Relaxed surfaces of Hf4N3 (C2/m)

Miller indices refer to the conventional cell with roughly a = 10.6 Å, b = 3.2 Å, c = 5.5 Å, beta = 100.0°. A slab's termination, or an adsorbate's site, needn't be the most stable one. Unless it was free, the lattice is the bulk crystal's, which may come from another functional.

A (001) slab (12 Hf and 9 N atoms), relaxed in r2SCAN:
21
Lattice="3.2049 0 0 -1.6024 5.3248 0 0 0 29.8461" pbc="T T F"
Hf 0 4.932 7.634
N 1.602 3.521 8.168
Hf 0 2.104 8.81
N 1.602 0.578 9.473
Hf 1.602 4.462 10.271
N 0 2.974 10.818
Hf 1.602 1.553 11.494
Hf 0 3.808 12.921
N 1.602 2.39 13.61
Hf 0 0.936 14.25
N 0 4.804 14.923
Hf 1.603 3.346 15.596
N 0 1.892 16.236
Hf 1.603 0.475 16.925
Hf 0 2.729 18.353
N 1.603 1.308 19.029
Hf 1.602 5.145 19.575
N 0 3.704 20.373
Hf 1.603 2.178 21.036
N 0 0.761 21.678
Hf 0 4.676 22.212

A (31-1) slab (20 Hf and 15 N atoms), relaxed in r2SCAN:
35
Lattice="6.3807 0 0 -3.0962 6.3777 0 0 0 24.1778" pbc="T T F"
N 1.651 1.619 7.442
N -1.512 4.799 7.439
N 4.804 1.618 7.471
Hf 3.151 0.039 7.647
Hf 0.076 0.074 7.555
Hf 3.284 3.184 7.635
Hf -0.008 3.148 7.658
Hf 1.615 1.599 9.775
Hf 4.809 1.584 9.841
N 0.004 3.216 9.827
N 3.256 3.166 9.779
Hf -1.531 4.821 9.833
Hf 1.648 4.776 9.835
N 0.101 6.374 9.823
Hf 3.263 3.217 12.02
N 4.8 1.587 12.089
Hf 0.041 3.177 12.094
N -1.501 4.758 12.086
N 1.625 4.793 12.091
Hf 0.082 6.375 12.084
Hf 3.241 6.334 12.158
Hf 4.791 1.589 14.337
Hf 1.654 4.73 14.345
Hf -1.525 4.775 14.342
N 6.345 0.008 14.399
Hf 1.605 1.574 14.403
N 0.023 3.178 14.355
N 0.119 6.335 14.351
Hf 3.227 0.026 16.52
Hf 0.068 3.135 16.53
Hf 3.219 6.367 16.543
Hf 3.143 3.099 16.623
N 1.568 1.554 16.736
N 4.796 1.555 16.707
N 1.635 4.752 16.738

A (101) slab (20 Hf and 15 N atoms), relaxed in r2SCAN:
35
Lattice="3.2049 0 0 0 12.8864 0 0 0 24.0112" pbc="T T F"
N 0 6.464 7.393
N 0 9.714 7.41
N 0 0.01 7.515
Hf 1.602 1.551 7.597
Hf 1.602 5.014 7.58
Hf 1.602 8.103 7.65
Hf 1.602 11.236 7.625
N 1.602 1.607 9.73
N 1.602 11.294 9.738
Hf 0 0.005 9.813
Hf 0 3.222 9.778
N 1.602 4.829 9.758
Hf 0 6.418 9.766
Hf 0 9.714 9.797
Hf 1.602 4.847 11.948
Hf 1.602 1.673 11.997
N 0 3.269 11.984
N 0 6.443 12.006
N 0 9.617 12.027
Hf 1.602 11.213 12.015
Hf 1.602 8.039 12.064
Hf 0 3.172 14.215
Hf 0 6.468 14.245
Hf 0 9.665 14.233
Hf 0 12.882 14.198
N 1.602 1.593 14.273
N 1.602 8.057 14.253
N 1.602 11.279 14.281
Hf 1.602 1.651 16.386
Hf 1.602 4.783 16.361
Hf 1.602 7.872 16.431
Hf 1.602 11.335 16.414
N 0 12.877 16.496
N 0 3.172 16.601
N 0 6.422 16.618

A (201) slab (16 Hf and 12 N atoms), relaxed in r2SCAN:
28
Lattice="3.2049 0 0 -1.6024 8.3604 0 0 0 27.9069" pbc="T T F"
Hf 1.602 6.044 7.656
N 0 7.491 7.849
Hf 0 0.552 8.571
N 1.602 2.155 8.735
Hf 0 3.593 9.138
N 1.602 5.187 9.616
Hf 0 6.728 10.092
Hf 1.602 1.624 10.996
N 0 3.146 11.309
Hf 1.602 4.648 11.761
N 0 6.2 12.242
Hf 1.602 7.749 12.674
N 1.602 0.921 13.112
Hf 0 2.46 13.511
Hf 0 5.65 14.395
N 1.602 7.19 14.794
Hf 1.602 0.361 15.233
N 0 1.91 15.665
Hf 1.602 3.462 16.146
N 0 4.964 16.598
Hf 1.602 6.486 16.911
Hf 0 1.383 17.815
N 1.602 2.923 18.291
Hf 0 4.517 18.769
N 1.602 5.955 19.172
Hf 0 7.558 19.336
N 0 0.62 20.058
Hf 1.602 2.066 20.251
